Relaxed structures: Fm-3m LaBi(100) on Fm-3m Li3Sb(110)

4 cells of LaBi(100) on 3 of Li3Sb(110), with [001] along [001]; the film is strained by +4.4% and −1.6% in the plane and −0.1% along its normal. The learned potential PET-MAD placed the film on the substrate, for up to three pairs of terminations. DFT then relaxed up to 6 Å on each side of the interface, with the rest of the substrate held and the rest of the film rigid, and the same atoms of each slab alone.

The interface (16 Bi, 16 La, 90 Li and 30 Sb atoms), relaxed in r2SCAN+rVV10:
152
Lattice="0 6.5257 0 -13.8431 0 0 0 0 48" pbc="T T F"
Li -13.837 1.407 7.223
Li -9.223 1.407 7.223
Li -4.608 1.407 7.223
Li -13.837 5.12 7.23
Li -9.222 5.12 7.23
Li -4.608 5.12 7.23
Sb -11.531 0.004 7.283
Sb -6.916 0.004 7.283
Sb -2.302 0.004 7.283
Li -11.529 3.261 7.553
Li -6.914 3.261 7.553
Li -2.3 3.261 7.553
Sb -9.227 3.265 9.457
Sb -4.613 3.265 9.457
Sb 0.001 3.265 9.457
Li -9.232 0 9.565
Li -4.617 0 9.565
Li -0.003 0 9.565
Li -11.535 1.572 9.584
Li -6.92 1.572 9.584
Li -2.306 1.572 9.584
Li -11.535 4.956 9.582
Li -6.921 4.956 9.582
Li -2.307 4.956 9.582
Sb -11.536 0 11.848
Sb -6.922 0 11.848
Sb -2.307 0 11.848
Li -9.229 1.631 11.848
Li -4.614 1.631 11.848
Li 0 1.631 11.848
Li -11.536 3.263 11.848
Li -6.922 3.263 11.848
Li -2.307 3.263 11.848
Li -9.229 4.894 11.848
Li -4.614 4.894 11.848
Li 0 4.894 11.848
Li -9.229 0 14.156
Li -4.614 0 14.156
Li 0 0 14.156
Li -11.536 1.631 14.156
Li -6.922 1.631 14.156
Li -2.307 1.631 14.156
Sb -9.229 3.263 14.156
Sb -4.614 3.263 14.156
Sb 0 3.263 14.156
Li -11.536 4.894 14.156
Li -6.922 4.894 14.156
Li -2.307 4.894 14.156
Sb -11.536 0 16.463
Sb -6.922 0 16.463
Sb -2.307 0 16.463
Li -9.229 1.631 16.463
Li -4.614 1.631 16.463
Li 0 1.631 16.463
Li -11.536 3.263 16.463
Li -6.922 3.263 16.463
Li -2.307 3.263 16.463
Li -9.229 4.894 16.463
Li -4.614 4.894 16.463
Li 0 4.894 16.463
Li -9.229 0 18.77
Li -4.614 0 18.77
Li 0 0 18.77
Li -11.536 1.631 18.77
Li -6.922 1.631 18.77
Li -2.307 1.631 18.77
Sb -9.229 3.263 18.77
Sb -4.614 3.263 18.77
Sb 0 3.263 18.77
Li -11.536 4.894 18.77
Li -6.922 4.894 18.77
Li -2.307 4.894 18.77
Sb -11.536 0 21.077
Sb -6.922 0 21.077
Sb -2.307 0 21.077
Li -9.229 1.631 21.077
Li -4.614 1.631 21.077
Li 0 1.631 21.077
Li -11.536 3.263 21.077
Li -6.922 3.263 21.077
Li -2.307 3.263 21.077
Li -9.229 4.894 21.077
Li -4.614 4.894 21.077
Li 0 4.894 21.077
Li -9.229 0 23.384
Li -4.614 0 23.384
Li 0 0 23.384
Li -11.536 1.631 23.384
Li -6.922 1.631 23.384
Li -2.307 1.631 23.384
Sb -9.229 3.263 23.384
Sb -4.614 3.263 23.384
Sb 0 3.263 23.384
Li -11.536 4.894 23.384
Li -6.922 4.894 23.384
Li -2.307 4.894 23.384
Li -9.199 1.633 25.595
Li -4.681 5.014 25.585
Li -0.083 1.65 25.666
Li -4.626 1.692 25.717
Li -11.564 2.934 25.706
Li -2.442 3.543 25.721
Li -13.819 4.825 25.697
Li -9.262 4.798 25.695
Sb -11.55 6.499 25.739
Sb -6.957 0.024 25.817
Sb -2.307 0.006 25.79
Li -6.898 3.346 25.838
Li -9.243 0.108 27.748
Li -11.492 4.625 27.688
Li -2.424 1.88 27.828
Sb -4.608 3.549 27.83
Li -13.778 0 27.918
Li -4.593 6.413 27.934
Sb -9.263 3.047 27.962
Sb -13.796 3.164 28.015
Li -6.675 1.812 28.155
Li -11.545 1.659 28.253
Li -7.113 4.768 28.298
Li -2.196 4.756 28.316
Bi -4.918 1.143 30.861
Bi -11.8 1.036 31.014
La -11.784 4.356 30.976
La -4.836 4.462 31.049
La -8.403 1.446 31.101
La -1.346 1.453 31.109
Bi -8.228 4.784 31.062
Bi -1.447 4.784 31.086
La -11.787 1.248 34.302
La -4.884 1.249 34.266
Bi -8.342 1.321 34.347
Bi -1.404 1.323 34.334
Bi -11.791 4.494 34.283
La -8.322 4.566 34.307
La -1.419 4.572 34.318
Bi -4.859 4.497 34.355
Bi -11.798 1.282 37.578
Bi -4.876 1.282 37.578
Bi -8.337 4.545 37.578
Bi -1.415 4.545 37.578
La -8.326 1.281 37.651
La -1.404 1.281 37.651
La -11.786 4.543 37.651
La -4.865 4.543 37.651
La -11.795 1.286 40.776
La -4.873 1.286 40.776
La -8.334 4.548 40.776
La -1.412 4.548 40.776
Bi -8.331 1.285 40.932
Bi -1.409 1.285 40.932
Bi -11.792 4.548 40.932
Bi -4.87 4.548 40.932

The strained slab of Fm-3m LaBi(100) alone (16 Bi and 16 La atoms), relaxed in r2SCAN+rVV10:
32
Lattice="0 6.5257 0 -13.8431 0 0 0 0 23.04" pbc="T T F"
Bi -12.272 0.272 6.526
Bi -5.35 0.272 6.526
Bi -8.811 3.535 6.526
Bi -1.889 3.535 6.526
La -8.812 0.272 6.686
La -1.89 0.272 6.686
La -12.273 3.534 6.686
La -5.351 3.534 6.686
La -12.271 0.269 9.866
Bi -8.811 0.269 9.909
La -5.349 0.269 9.866
Bi -1.889 0.269 9.909
Bi -12.271 3.531 9.909
La -8.81 3.532 9.866
Bi -5.35 3.531 9.909
La -1.889 3.532 9.866
Bi -12.276 0.263 13.149
Bi -5.354 0.263 13.149
Bi -8.815 3.526 13.149
Bi -1.894 3.526 13.149
La -8.804 0.262 13.222
La -1.882 0.262 13.222
La -12.265 3.525 13.222
La -5.343 3.525 13.222
La -12.273 0.267 16.347
La -5.351 0.267 16.347
La -8.812 3.53 16.347
La -1.891 3.53 16.347
Bi -8.809 0.267 16.503
Bi -1.888 0.267 16.503
Bi -12.27 3.53 16.503
Bi -5.349 3.53 16.503
